Relaxed crystal structures

La4Pt3 (R-3c), relaxed in r2SCAN:
{"group": "R-3c", "cell": {"a": 13.341, "c": 7.6}, "sites": [["La", "6b", 0, 0, 0], ["La", "18e", 0.4491, 0, 0.25], ["Pt", "18e", 0.1851, 0, 0.25]]}

ZrPtZn (Cmcm), relaxed in r2SCAN:
{"group": "Cmcm", "cell": {"a": 4.325, "b": 9.116, "c": 5.29}, "sites": [["Zr", "4c", 0, 0.2972, 0.25], ["Pt", "4c", 0, 0.6083, 0.25], ["Zn", "4a", 0, 0, 0]]}

ZrPtZn (Pnma), relaxed in r2SCAN:
{"group": "Pnma", "cell": {"a": 6.502, "b": 4.229, "c": 7.601}, "sites": [["Zr", "4c", 0.0208, 0.25, 0.6874], ["Zn", "4c", 0.1433, 0.25, 0.064], ["Pt", "4c", 0.2431, 0.25, 0.3911]]}

Ac3Pt4Ga4 (Immm), relaxed in r2SCAN:
{"group": "Immm", "cell": {"a": 4.362, "b": 4.454, "c": 25.937}, "sites": [["Ac", "2a", 0, 0, 0], ["Ac", "4j", 0.5, 0, 0.3517], ["Pt", "4i", 0, 0, 0.4465], ["Pt", "4j", 0.5, 0, 0.1982], ["Ga", "4i", 0, 0, 0.2502], ["Ga", "4j", 0.5, 0, 0.1007]]}
